Relaxed structures from a DFT study of interstitial H in amorphous In-Zn oxide (In:Zn = 1:5)

They can include metastable forms and reference structures, such as a clean host or a free molecule. Learned potentials proposed many of the starting structures, and made any amorphous part.

A periodic cell (HIn12O78Zn60, charge -1), relaxed in r2SCAN:
151
Lattice="12.2896 0 0 0 12.2896 0 0 0 12.2896" pbc="T T T"
Zn 9.595 5.122 0.001
Zn 5.791 0.165 0.09
O 3.887 0.52 0.145
Zn 6.892 3.34 0.263
O 0.849 8.036 0.35
O 0.402 1.484 0.591
O 10.518 6.928 0.626
Zn 11.28 8.782 0.556
O 7.136 1.39 0.665
O 9.25 9.57 0.687
O 9.954 0.566 0.918
Zn 2.439 5.01 0.982
O 6.606 7.3 0.955
O 6.598 10.825 0.955
Zn 4.659 7.747 1.221
O 3.022 3.17 1.332
Zn 2.865 11.649 1.269
Zn 7.645 8.879 1.4
O 6.027 4.415 1.555
O 0.694 5.545 1.663
O 11.731 10.496 1.671
Zn 9.859 11.041 1.765
O 3.345 6.527 1.946
Zn 11.199 1.57 1.975
O 8.82 5.234 1.992
Zn 1.461 7.339 2.041
Zn 1.524 2.162 2.119
Zn 8.176 0.809 2.169
Zn 7.002 5.896 2.305
Zn 4.719 3.388 2.408
Zn 10.197 6.753 2.482
O 4.813 9.162 2.589
Zn 6.187 10.583 2.805
O 11.009 3.145 3.028
O 2.831 11.254 3.08
O 0.342 0.856 3.18
O 7.438 9.056 3.329
Zn 0.195 4.859 3.419
Zn 3.134 9.334 3.448
O 9.06 11.705 3.398
O 4.683 1.809 3.537
O 1.332 8.63 3.469
Zn 12.041 9.764 3.451
O 8.179 2.111 3.602
O 10.494 8.524 3.646
In 9.251 4.005 3.654
O 1.416 3.227 3.772
Zn 3.437 6.015 3.853
O 10.732 5.707 4.036
Zn 5.681 8.166 4.076
Zn 9.065 9.812 4.074
Zn 4.171 12.276 4.097
O 4.422 4.42 4.192
O 6 11.746 4.308
Zn 1.352 11.972 4.257
O 6.809 6.447 4.374
Zn 6.491 1.498 4.51
Zn 12.107 2.366 4.528
O 1.599 5.814 4.624
O 3.758 7.79 4.697
Zn 9.299 0.79 4.814
In 3.167 2.754 4.829
Zn 10.967 7.352 5.172
Zn 1.83 7.716 5.199
O 0.037 10.797 5.184
O 2.773 0.656 5.295
In 6.136 4.707 5.439
O 10.864 1.516 5.738
O 8.336 4.102 5.672
O 5.93 8.984 5.947
O 5.906 2.662 6.039
In 7.708 7.799 5.984
O 8.618 9.77 5.954
O 7.825 0.638 6.058
O 11.595 4.146 6.223
In 6.718 11.039 6.233
O 0.227 7.566 6.314
Zn 11.754 12.235 6.407
Zn 9.882 5.06 6.465
O 9.555 6.981 6.503
O 2.317 3.493 6.559
In 0.995 5.297 6.557
Zn 0.557 9.507 6.597
O 2.56 9.886 6.588
Zn 4.175 8.387 6.708
Zn 2.751 11.816 6.946
O 5.129 5.606 7.012
O 4.867 11.882 7.123
In 7.799 2.454 7.214
H 2.993 7.394 7.26
Zn 5.021 1.475 7.379
Zn 11.097 2.72 7.452
O 1.055 0.605 7.561
Zn 3.655 4.617 7.633
Zn 9.422 10.232 7.668
O 10.676 11.647 7.913
O 7.379 7.337 8.078
O 7.51 10.667 8.226
In 1.955 2.382 8.396
O 1.955 5.266 8.403
O 9.498 2.298 8.495
O 4.062 2.799 8.471
O 10.024 5.03 8.505
O 0.439 9.803 8.518
Zn 6.256 5.807 8.561
Zn 2.42 9.454 8.558
O 6.584 1.427 8.676
O 7.13 4.072 8.651
O 4.811 9.11 8.684
In 9.306 6.931 8.864
Zn 6.742 8.997 8.872
Zn 4.713 11.069 8.921
O 0.048 3.121 8.982
Zn 0.3 11.675 8.956
O 9.839 8.902 9.141
O 2.79 11.404 9.119
Zn 10.077 0.613 9.255
Zn 7.17 12.12 9.488
Zn 5.771 2.937 9.554
Zn 11.666 4.922 9.557
Zn 8.768 4 9.741
Zn 11.827 8.659 9.757
Zn 1.778 6.379 9.947
O 2.394 8.204 10.008
O 12.086 6.755 10.132
Zn 4.317 7.931 10.169
O 5.513 6.395 10.317
O 11.77 0.51 10.398
O 2.177 1.916 10.532
O 5.645 11.534 10.576
O 8.816 12.095 10.556
O 8.635 6.003 10.709
O 7.298 8.935 10.791
Zn 2.797 12.282 10.797
In 9.164 9.994 10.916
In 0.154 2.481 11.056
Zn 4.472 5.057 11.187
O 11.297 9.981 11.193
O 5.223 3.291 11.336
O 2.633 5.298 11.364
Zn 7.148 6.991 11.385
O 11.459 4.325 11.476
O 8.622 3.292 11.57
Zn 5.796 9.904 11.701
Zn 8.815 1.354 11.8
Zn 2.184 9.087 11.761
Zn 3.53 2.422 11.896
O 4.208 8.834 11.953
O 1.826 11.025 12.049
Zn 12.201 6.169 12.181
In 12.108 11.71 12.229

A periodic cell (HIn12O78Zn60, charge -1), relaxed in HSE06:
151
Lattice="12.2896 0 0 0 12.2896 0 0 0 12.2896" pbc="T T T"
Zn 9.592 5.122 0.002
Zn 5.792 0.153 0.094
O 3.888 0.52 0.149
Zn 6.875 3.325 0.257
O 0.845 8.042 0.358
O 0.4 1.473 0.572
O 10.517 6.922 0.634
Zn 11.274 8.784 0.552
O 7.13 1.384 0.664
O 9.245 9.582 0.675
O 9.927 0.588 0.935
Zn 2.442 5.022 0.973
O 6.611 7.302 0.956
O 6.572 10.809 0.961
Zn 4.665 7.758 1.226
O 3.023 3.179 1.326
Zn 2.877 11.631 1.263
Zn 7.635 8.898 1.395
O 6.031 4.4 1.564
O 0.699 5.544 1.664
O 11.732 10.51 1.662
Zn 9.863 11.053 1.753
Zn 11.214 1.57 1.959
O 8.822 5.228 2.018
O 3.353 6.526 1.951
Zn 1.47 7.336 2.037
Zn 1.524 2.177 2.106
Zn 8.203 0.842 2.171
Zn 7.006 5.887 2.291
Zn 4.707 3.4 2.425
Zn 10.191 6.749 2.492
O 4.817 9.153 2.605
Zn 6.187 10.571 2.822
O 11 3.134 3.027
O 2.854 11.253 3.079
O 0.367 0.858 3.157
O 7.444 9.054 3.325
Zn 0.202 4.861 3.421
Zn 12.049 9.75 3.443
O 9.074 11.701 3.398
O 1.343 8.625 3.469
Zn 3.142 9.333 3.47
O 4.675 1.825 3.562
O 8.183 2.121 3.612
O 10.495 8.527 3.643
In 9.265 4.006 3.669
O 1.416 3.225 3.771
Zn 3.441 6.017 3.859
O 10.738 5.7 4.037
Zn 4.173 0.004 4.107
Zn 5.689 8.162 4.089
Zn 9.061 9.813 4.079
O 4.42 4.419 4.214
Zn 1.369 11.973 4.242
O 6.001 11.752 4.314
O 6.81 6.446 4.4
Zn 6.496 1.502 4.52
Zn 12.106 2.34 4.499
O 1.605 5.804 4.637
O 3.764 7.789 4.703
Zn 9.292 0.79 4.817
In 3.152 2.76 4.83
Zn 10.959 7.347 5.172
Zn 1.838 7.701 5.203
O 0.054 10.803 5.174
O 2.77 0.667 5.301
In 6.136 4.709 5.447
O 10.879 1.507 5.73
O 8.338 4.103 5.669
O 5.93 2.673 6.046
In 7.707 7.804 5.994
O 5.944 8.991 5.952
O 8.612 9.765 5.957
O 7.823 0.639 6.066
O 11.583 4.171 6.247
In 6.719 11.043 6.231
O 0.225 7.57 6.3
Zn 11.761 12.229 6.404
Zn 9.865 5.07 6.485
O 9.544 6.989 6.503
O 2.304 3.481 6.558
In 0.988 5.29 6.553
Zn 0.562 9.504 6.591
O 2.561 9.887 6.591
Zn 4.171 8.41 6.706
Zn 2.754 11.815 6.946
O 5.133 5.578 7.021
O 4.872 11.885 7.121
In 7.801 2.454 7.218
H 2.977 7.388 7.252
Zn 5.038 1.478 7.372
Zn 11.105 2.719 7.442
O 1.06 0.606 7.567
Zn 3.641 4.608 7.623
Zn 9.416 10.229 7.67
O 10.677 11.643 7.906
O 7.384 7.338 8.079
O 7.505 10.672 8.216
In 1.95 2.377 8.393
O 1.94 5.267 8.384
O 9.501 2.296 8.477
O 4.045 2.784 8.461
O 10.014 5.048 8.523
O 0.431 9.799 8.513
Zn 6.262 5.808 8.559
Zn 2.407 9.462 8.563
O 6.592 1.429 8.673
O 7.128 4.068 8.652
O 4.818 9.112 8.688
In 9.292 6.934 8.878
Zn 6.746 9.002 8.866
Zn 4.706 11.066 8.914
Zn 0.293 11.673 8.948
O 0.054 3.109 8.983
O 2.79 11.405 9.126
Zn 10.079 0.609 9.245
O 9.828 8.895 9.152
Zn 5.758 2.934 9.537
Zn 7.168 12.118 9.485
Zn 11.657 4.913 9.566
Zn 8.757 4.006 9.743
Zn 11.82 8.654 9.753
Zn 1.775 6.38 9.93
O 2.392 8.203 10.003
O 12.09 6.749 10.138
Zn 4.312 7.935 10.164
O 5.509 6.398 10.31
O 11.769 0.501 10.404
O 2.172 1.919 10.528
O 8.819 12.092 10.548
O 5.643 11.539 10.569
O 8.629 6.014 10.715
O 7.306 8.948 10.787
Zn 2.796 12.287 10.801
In 9.166 10 10.916
In 0.156 2.468 11.046
Zn 4.472 5.058 11.176
O 11.291 9.982 11.192
O 5.214 3.293 11.321
O 2.639 5.313 11.358
Zn 7.137 7.006 11.378
O 11.47 4.303 11.475
O 8.616 3.296 11.57
Zn 5.793 9.907 11.686
Zn 8.801 1.353 11.802
Zn 2.185 9.073 11.757
Zn 3.529 2.418 11.897
O 4.209 8.83 11.951
O 1.83 11.018 12.048
Zn 12.197 6.169 12.186
In 12.126 11.694 12.218

A periodic cell (HIn12O78Zn60, charge -1), relaxed in r2SCAN:
151
Lattice="12.2896 0 0 0 12.2896 0 0 0 12.2896" pbc="T T T"
Zn 5.767 0.158 0.09
O 3.86 0.501 0.18
Zn 6.844 3.353 0.346
O 0.862 8.033 0.349
O 0.415 1.53 0.588
O 10.541 6.968 0.6
Zn 11.297 8.805 0.55
O 7.145 1.346 0.675
O 9.234 9.585 0.674
O 10.031 0.53 0.848
Zn 2.492 5.037 0.926
O 6.584 7.339 1.006
O 6.532 10.799 0.976
Zn 4.638 7.76 1.231
O 3.046 3.192 1.346
Zn 2.817 11.654 1.301
Zn 7.654 8.885 1.411
O 0.727 5.507 1.623
O 11.727 10.495 1.667
Zn 9.852 11.045 1.752
O 8.854 5.294 1.926
Zn 11.182 1.593 1.955
O 3.363 6.522 2.015
Zn 1.465 7.307 2.018
Zn 1.515 2.19 2.117
O 6.398 4.021 2.145
Zn 8.116 0.753 2.191
Zn 6.976 5.844 2.189
Zn 4.668 3.378 2.459
Zn 10.191 6.777 2.456
O 4.776 9.109 2.678
Zn 6.16 10.556 2.833
O 10.963 3.155 3.014
O 2.811 11.242 3.115
O 0.312 0.854 3.169
O 7.45 9.074 3.334
Zn 0.147 4.844 3.38
O 1.309 8.632 3.414
Zn 12.024 9.785 3.448
O 9.073 11.709 3.387
Zn 3.1 9.329 3.5
O 4.59 1.786 3.603
O 8.205 2.052 3.619
In 9.154 3.996 3.563
O 10.497 8.53 3.639
O 1.377 3.215 3.784
Zn 3.396 6.034 3.937
O 10.707 5.709 4.005
Zn 5.688 8.109 4.065
Zn 9.076 9.825 4.067
O 4.324 4.409 4.232
Zn 4.152 12.255 4.157
O 6.007 11.777 4.293
Zn 1.319 11.992 4.26
O 6.793 6.473 4.382
Zn 6.465 1.529 4.465
Zn 12.056 2.371 4.519
O 1.534 5.789 4.617
Zn 9.305 0.802 4.818
In 3.101 2.733 4.875
O 3.641 7.811 4.913
Zn 1.671 7.692 5.107
Zn 10.94 7.334 5.153
O 0.05 10.771 5.208
O 2.725 0.615 5.355
In 6.116 4.688 5.356
O 8.308 4.101 5.617
O 10.869 1.508 5.76
O 5.983 9.063 5.846
In 7.722 7.813 5.933
O 5.907 2.649 6.022
O 8.659 9.777 5.954
O 7.853 0.637 6.082
O 11.564 4.144 6.209
In 6.777 11.07 6.213
O 0.189 7.572 6.324
Zn 9.846 5.048 6.417
Zn 11.712 12.207 6.412
O 9.548 6.972 6.488
O 2.237 3.454 6.621
In 0.962 5.263 6.572
Zn 4.224 8.741 6.619
Zn 0.515 9.486 6.643
O 2.541 9.808 6.713
O 5.087 5.589 6.913
Zn 2.725 11.791 6.995
O 4.865 11.84 7.085
In 7.786 2.469 7.204
Zn 5.036 1.44 7.351
Zn 11.099 2.745 7.474
O 1 0.531 7.602
Zn 3.673 4.554 7.62
Zn 9.4 10.192 7.698
O 10.61 11.652 7.925
O 7.347 7.343 7.997
O 2.169 5.669 8.189
O 7.47 10.619 8.237
In 1.962 2.258 8.407
O 4.052 2.749 8.45
Zn 6.209 5.794 8.449
O 9.492 2.322 8.489
O 9.989 5.022 8.479
O 7.09 4.058 8.636
O 4.738 9.068 8.569
O 0.381 9.812 8.551
O 6.581 1.4 8.654
Zn 2.346 9.565 8.704
In 9.238 6.917 8.827
Zn 6.684 8.941 8.879
Zn 4.751 11.051 8.897
O 0.121 3.209 8.958
Zn 0.133 11.663 8.991
O 9.845 8.862 9.147
O 2.849 11.457 9.127
Zn 9.989 0.632 9.257
Zn 7.156 12.1 9.489
Zn 5.757 2.896 9.572
Zn 11.591 4.948 9.567
Zn 8.706 4.019 9.762
Zn 11.826 8.608 9.798
Zn 1.866 6.315 9.973
O 2.352 8.22 10.03
O 5.478 6.461 10.121
O 12.178 6.714 10.145
Zn 4.258 7.91 10.136
O 11.702 0.562 10.4
O 2.148 1.896 10.539
O 5.63 11.493 10.575
O 8.785 12.069 10.566
O 8.63 6.009 10.685
O 7.274 8.874 10.783
Zn 2.792 12.274 10.833
In 9.139 9.957 10.905
In 0.135 2.505 11.042
O 11.286 9.996 11.178
O 2.858 5.292 11.333
O 5.228 3.116 11.365
Zn 4.763 5.098 11.374
Zn 7.04 6.868 11.385
O 11.431 4.329 11.471
O 8.596 3.286 11.584
Zn 5.804 9.867 11.703
Zn 8.805 1.355 11.816
Zn 2.183 9.108 11.79
Zn 3.506 2.418 11.895
O 4.194 8.819 11.947
O 1.779 11.041 12.063
H 6.22 5.217 12.216
Zn 12.195 6.166 12.178
In 12.052 11.753 12.235
Zn 9.569 5.127 12.271

A periodic cell (HIn12O78Zn60, charge -1), relaxed in HSE06:
151
Lattice="12.2896 0 0 0 12.2896 0 0 0 12.2896" pbc="T T T"
Zn 5.756 0.116 0.102
O 3.859 0.505 0.191
Zn 6.83 3.225 0.291
O 0.861 8.036 0.347
O 0.414 1.532 0.574
O 10.534 6.981 0.613
Zn 11.299 8.813 0.552
O 7.169 1.27 0.655
O 9.23 9.612 0.664
O 10.034 0.537 0.865
Zn 2.483 5.044 0.927
O 6.589 7.38 0.936
O 6.478 10.759 0.992
Zn 4.642 7.776 1.24
O 3.05 3.202 1.341
Zn 2.828 11.63 1.303
Zn 7.642 8.922 1.406
O 0.721 5.513 1.624
Zn 6.967 5.679 1.734
O 11.742 10.503 1.667
Zn 9.874 11.046 1.76
Zn 11.203 1.606 1.945
O 8.859 5.25 1.893
O 3.373 6.517 2.014
Zn 1.48 7.308 2.006
Zn 1.523 2.204 2.108
O 6.405 3.915 2.084
Zn 8.156 0.77 2.197
Zn 4.66 3.38 2.481
Zn 10.159 6.778 2.457
O 4.795 9.061 2.722
Zn 6.144 10.537 2.862
O 10.953 3.156 3.02
O 0.344 0.857 3.145
O 2.849 11.229 3.121
O 7.46 9.082 3.324
Zn 0.13 4.846 3.375
O 1.33 8.632 3.401
Zn 12.034 9.764 3.448
O 9.095 11.705 3.394
Zn 3.127 9.318 3.547
O 4.577 1.808 3.638
O 8.214 2.062 3.62
In 9.15 4.008 3.571
O 10.497 8.535 3.643
O 1.379 3.217 3.782
Zn 3.406 6.042 3.941
O 10.673 5.709 4
Zn 5.758 8.091 4.092
Zn 9.067 9.82 4.084
Zn 1.342 11.989 4.242
Zn 4.153 12.277 4.177
O 4.347 4.424 4.25
O 6.008 11.796 4.294
Zn 6.472 1.548 4.475
Zn 12.061 2.349 4.492
O 1.532 5.774 4.613
O 6.808 6.525 4.62
Zn 9.303 0.807 4.823
In 3.09 2.753 4.877
O 3.627 7.804 4.942
Zn 1.66 7.674 5.083
Zn 10.911 7.333 5.162
O 0.076 10.777 5.199
O 2.716 0.634 5.359
In 6.108 4.721 5.418
O 8.315 4.093 5.619
O 10.89 1.498 5.749
O 5.99 9.107 5.872
O 5.925 2.674 6.032
In 7.725 7.834 6.026
O 8.66 9.775 5.968
O 7.846 0.648 6.079
O 11.546 4.173 6.226
In 6.771 11.09 6.213
O 0.188 7.578 6.298
Zn 9.821 5.063 6.441
Zn 11.732 12.203 6.408
O 9.563 6.989 6.544
O 2.222 3.446 6.618
In 0.952 5.256 6.552
Zn 4.231 8.758 6.618
Zn 0.529 9.481 6.638
O 2.546 9.817 6.72
O 5.056 5.569 6.978
Zn 2.725 11.794 6.991
O 4.859 11.857 7.085
In 7.787 2.472 7.202
Zn 5.047 1.454 7.34
Zn 11.103 2.748 7.458
O 1.011 0.533 7.61
Zn 3.63 4.547 7.643
Zn 9.4 10.201 7.708
O 10.627 11.648 7.915
O 7.364 7.349 8.063
O 2.105 5.634 8.195
O 7.471 10.645 8.22
In 1.948 2.255 8.407
O 4.024 2.73 8.445
O 9.492 2.314 8.46
O 9.983 5.025 8.506
Zn 6.214 5.803 8.472
O 0.379 9.808 8.546
O 6.586 1.406 8.646
O 7.086 4.058 8.632
O 4.742 9.077 8.583
Zn 2.341 9.575 8.705
In 9.262 6.919 8.853
Zn 6.689 8.979 8.87
Zn 4.733 11.061 8.891
O 0.116 3.187 8.964
Zn 0.139 11.661 8.988
O 2.84 11.459 9.144
Zn 10.004 0.631 9.234
O 9.84 8.865 9.167
Zn 5.74 2.896 9.541
Zn 7.152 12.106 9.49
Zn 11.595 4.935 9.573
Zn 8.698 4.012 9.751
Zn 11.823 8.615 9.797
Zn 1.843 6.326 9.967
O 2.351 8.219 10.019
O 5.473 6.466 10.144
Zn 4.255 7.924 10.139
O 12.157 6.713 10.152
O 11.705 0.555 10.41
O 2.143 1.904 10.538
O 8.8 12.063 10.538
O 5.627 11.498 10.566
O 8.634 6.01 10.696
O 7.287 8.925 10.766
Zn 2.781 12.284 10.845
In 9.156 9.974 10.909
In 0.136 2.492 11.035
O 11.292 10.006 11.184
O 5.218 3.132 11.337
O 2.829 5.298 11.332
Zn 7.061 6.946 11.313
Zn 4.732 5.098 11.351
O 11.434 4.308 11.472
O 8.594 3.249 11.557
Zn 5.791 9.866 11.686
Zn 8.826 1.321 11.806
Zn 2.176 9.105 11.779
Zn 3.507 2.418 11.897
O 4.18 8.824 11.952
O 1.778 11.042 12.07
Zn 9.595 5.091 12.249
Zn 12.181 6.18 12.187
In 12.062 11.75 12.238
H 6.171 5.231 12.255

A periodic cell (HIn12O78Zn60, charge -1), relaxed in r2SCAN:
151
Lattice="12.2896 0 0 0 12.2896 0 0 0 12.2896" pbc="T T T"
O 3.732 0.644 0.115
Zn 6.76 3.399 0.112
O 7.197 1.516 0.275
O 0.888 8.074 0.404
O 0.243 1.555 0.562
Zn 11.301 8.784 0.566
O 9.168 9.463 0.666
O 10.044 0.297 0.81
O 8.327 4.351 0.785
O 10.47 6.923 0.763
O 6.64 7.205 1.039
Zn 2.379 5.121 1.058
O 6.466 11.291 1.105
O 5.506 4.593 1.203
O 2.815 3.243 1.333
Zn 4.692 7.759 1.281
Zn 2.816 11.762 1.286
Zn 7.92 8.488 1.63
O 11.725 10.419 1.69
O 0.667 5.697 1.81
Zn 9.838 10.9 1.771
Zn 7.703 0.386 1.891
Zn 11.012 1.55 1.908
Zn 7.033 5.536 1.987
Zn 1.338 2.224 2.082
O 3.342 6.614 2.087
Zn 1.512 7.459 2.115
Zn 4.527 3.452 2.373
Zn 10.514 6.89 2.608
O 4.799 9.09 2.732
Zn 6.209 10.463 2.828
O 10.601 3.097 2.921
In 8.658 3.774 3.019
O 0.213 0.906 3.127
O 2.703 11.268 3.073
O 7.878 1.783 3.244
O 8.883 11.518 3.276
O 4.468 1.843 3.439
O 7.44 8.979 3.382
Zn 3.125 9.398 3.538
Zn 12.064 9.888 3.509
Zn 0.302 4.994 3.578
O 1.33 8.701 3.558
O 10.555 8.595 3.733
O 1.239 3.264 3.794
Zn 3.5 6.099 3.993
Zn 4.043 0.006 4.055
O 10.87 5.844 4.108
O 4.372 4.418 4.234
Zn 5.665 8.075 4.158
Zn 9.042 9.786 4.166
Zn 6.298 1.409 4.325
O 5.83 11.697 4.273
Zn 1.242 12.123 4.27
Zn 9.223 0.729 4.449
Zn 11.822 2.494 4.423
O 6.682 6.508 4.707
In 3.019 2.801 4.837
O 1.686 5.831 4.774
O 3.681 7.856 4.996
Zn 1.728 7.744 5.233
O 0.023 10.874 5.238
O 2.71 0.69 5.315
Zn 10.955 7.509 5.324
In 6.157 4.614 5.439
O 10.636 1.472 5.497
Zn 9.86 4.993 5.647
O 8.243 3.939 5.657
O 7.86 0.426 5.832
O 5.887 2.51 5.917
O 5.972 9.077 5.933
O 8.69 9.616 6.028
O 11.612 4.168 6.086
In 7.666 7.746 6.09
In 6.682 11.042 6.195
Zn 11.564 0.092 6.39
O 0.225 7.624 6.435
O 9.525 6.792 6.467
Zn 0.508 9.597 6.634
O 2.26 3.491 6.657
In 0.977 5.288 6.669
Zn 4.218 8.839 6.69
O 2.543 9.86 6.741
In 7.909 2.202 6.853
Zn 2.717 11.851 6.973
O 4.832 11.857 7.148
O 5.316 5.243 7.239
Zn 5.031 1.463 7.342
O 0.983 0.574 7.513
Zn 11.024 3.123 7.541
Zn 3.666 4.505 7.734
Zn 9.392 10.244 7.711
O 10.638 11.65 7.922
O 9.523 2.155 8.134
O 7.349 7.294 8.173
O 7.449 10.666 8.19
O 2.216 5.702 8.259
In 1.898 2.262 8.427
O 6.711 1.546 8.535
O 4.029 2.66 8.506
O 0.415 9.782 8.547
O 10.105 4.905 8.628
In 9.362 6.811 8.646
O 4.76 9.094 8.658
Zn 2.361 9.568 8.747
Zn 6.266 5.744 8.793
Zn 6.718 9.007 8.882
Zn 0.213 11.644 8.896
O 0.113 3.309 8.96
Zn 4.695 11.1 8.973
O 9.815 8.789 9.114
O 2.787 11.497 9.146
Zn 10.115 0.672 9.323
Zn 7.19 12.187 9.405
Zn 8.986 3.493 9.533
Zn 5.768 2.91 9.555
O 7.239 4.253 9.651
Zn 11.728 5.051 9.668
Zn 11.786 8.649 9.767
Zn 1.921 6.399 10.031
O 2.466 8.275 10.125
O 12.229 6.824 10.19
Zn 4.374 8.008 10.296
O 11.864 0.397 10.361
H 8.102 5.411 10.424
O 8.806 11.932 10.445
O 1.97 1.978 10.542
O 5.491 6.446 10.497
O 5.67 11.634 10.549
O 8.649 6.194 10.741
Zn 2.576 0.093 10.818
O 9.947 2.385 10.771
O 7.196 9.045 10.828
In 9.15 9.912 10.884
In 12.112 2.483 11.021
O 11.253 9.918 11.22
O 5.078 3.158 11.303
Zn 7.083 7.176 11.428
O 2.753 5.381 11.467
O 11.569 4.53 11.59
Zn 4.654 5.095 11.664
Zn 8.915 1.151 11.769
Zn 3.286 2.581 11.846
Zn 2.232 9.17 11.852
Zn 5.881 10.142 11.867
O 4.313 8.973 12.073
O 1.76 11.062 12.094
Zn 5.612 0.507 12.167
Zn 9.803 5.167 12.204
Zn 0.022 6.271 12.252
In 12.018 11.725 12.253

A periodic cell (HIn12O78Zn60, charge -1), relaxed in HSE06:
151
Lattice="12.2896 0 0 0 12.2896 0 0 0 12.2896" pbc="T T T"
O 3.73 0.635 0.12
Zn 6.754 3.378 0.111
O 7.202 1.499 0.268
O 0.891 8.073 0.408
O 0.247 1.551 0.547
Zn 11.308 8.787 0.564
O 9.164 9.465 0.658
O 10.05 0.289 0.8
O 8.329 4.33 0.766
O 10.474 6.922 0.776
Zn 2.394 5.129 1.046
O 6.65 7.207 1.031
O 6.457 11.283 1.114
O 5.506 4.583 1.187
O 2.82 3.252 1.33
Zn 4.703 7.768 1.289
Zn 2.807 11.74 1.277
Zn 7.908 8.506 1.626
O 11.731 10.425 1.688
O 0.682 5.692 1.807
Zn 9.847 10.896 1.762
Zn 7.705 0.383 1.889
Zn 11.029 1.54 1.892
Zn 7.037 5.523 1.955
Zn 1.335 2.247 2.072
O 3.358 6.61 2.095
Zn 1.529 7.45 2.106
Zn 4.518 3.476 2.385
Zn 10.507 6.893 2.623
O 4.804 9.084 2.745
Zn 6.199 10.469 2.845
O 10.582 3.077 2.908
In 8.652 3.762 2.989
O 0.237 0.914 3.109
O 2.721 11.266 3.073
O 7.867 1.781 3.243
O 8.889 11.512 3.265
O 7.439 8.985 3.381
O 4.456 1.864 3.452
O 1.345 8.692 3.548
Zn 12.072 9.867 3.505
Zn 0.31 5.003 3.578
Zn 3.135 9.4 3.557
O 10.551 8.597 3.732
O 1.234 3.268 3.801
Zn 4.037 0.03 4.05
Zn 3.509 6.1 4.003
O 10.875 5.841 4.113
Zn 5.679 8.09 4.181
Zn 9.033 9.788 4.173
Zn 6.289 1.423 4.329
O 4.381 4.42 4.256
O 5.822 11.71 4.284
Zn 1.255 12.127 4.258
Zn 9.201 0.725 4.449
Zn 11.81 2.478 4.397
In 3.009 2.807 4.836
O 1.695 5.824 4.782
O 6.675 6.522 4.76
O 3.687 7.857 5.008
Zn 1.731 7.734 5.221
O 0.042 10.877 5.226
O 2.708 0.704 5.317
Zn 10.945 7.505 5.329
O 10.643 1.448 5.473
In 6.167 4.62 5.46
Zn 9.848 4.995 5.645
O 8.228 3.951 5.721
O 7.853 0.425 5.845
O 5.894 2.515 5.921
O 5.984 9.099 5.946
O 8.707 9.598 6.033
O 11.606 4.183 6.104
In 7.671 7.757 6.107
In 6.661 11.062 6.205
Zn 11.567 0.084 6.384
O 0.228 7.643 6.413
O 9.52 6.794 6.477
Zn 0.52 9.601 6.632
O 2.257 3.48 6.655
In 0.981 5.268 6.654
Zn 4.227 8.842 6.699
O 2.55 9.863 6.747
In 7.905 2.198 6.856
Zn 2.717 11.854 6.972
O 4.83 11.87 7.158
Zn 5.038 1.477 7.345
O 5.314 5.226 7.252
O 0.993 0.583 7.521
Zn 11.024 3.149 7.565
Zn 3.656 4.502 7.73
Zn 9.387 10.249 7.715
O 10.641 11.651 7.917
O 9.522 2.159 8.12
O 2.191 5.688 8.245
O 7.356 7.3 8.174
O 7.444 10.672 8.176
In 1.891 2.266 8.433
O 6.716 1.55 8.536
O 4.014 2.658 8.506
O 0.407 9.782 8.546
O 10.104 4.92 8.645
In 9.356 6.813 8.643
O 4.769 9.096 8.665
Zn 2.349 9.579 8.749
Zn 6.276 5.75 8.789
Zn 6.725 9.015 8.882
Zn 0.209 11.647 8.887
O 0.117 3.306 8.975
Zn 4.682 11.097 8.976
O 9.806 8.78 9.123
O 2.784 11.495 9.159
Zn 10.12 0.676 9.316
Zn 7.188 12.183 9.402
Zn 5.766 2.917 9.544
Zn 8.984 3.49 9.523
O 7.238 4.255 9.649
Zn 11.717 5.046 9.694
Zn 11.778 8.647 9.764
Zn 1.918 6.404 10.016
O 2.47 8.276 10.115
O 12.231 6.82 10.2
Zn 4.374 8.016 10.299
O 11.868 0.39 10.366
H 8.097 5.407 10.419
O 8.81 11.918 10.43
O 1.965 1.98 10.539
O 5.489 6.45 10.49
O 5.673 11.63 10.546
O 8.64 6.189 10.732
Zn 2.56 0.099 10.826
O 9.949 2.369 10.753
O 7.206 9.05 10.827
In 9.154 9.911 10.887
In 12.105 2.473 11.017
O 11.245 9.917 11.221
O 5.076 3.149 11.293
Zn 7.079 7.178 11.416
O 2.759 5.397 11.46
O 11.563 4.514 11.601
Zn 4.654 5.083 11.639
Zn 8.922 1.135 11.757
Zn 3.288 2.567 11.849
Zn 2.227 9.162 11.841
Zn 5.884 10.14 11.861
O 4.313 8.972 12.077
O 1.747 11.056 12.092
Zn 5.611 0.49 12.171
Zn 9.797 5.178 12.204
In 12.014 11.72 12.246
Zn 0.013 6.267 12.262
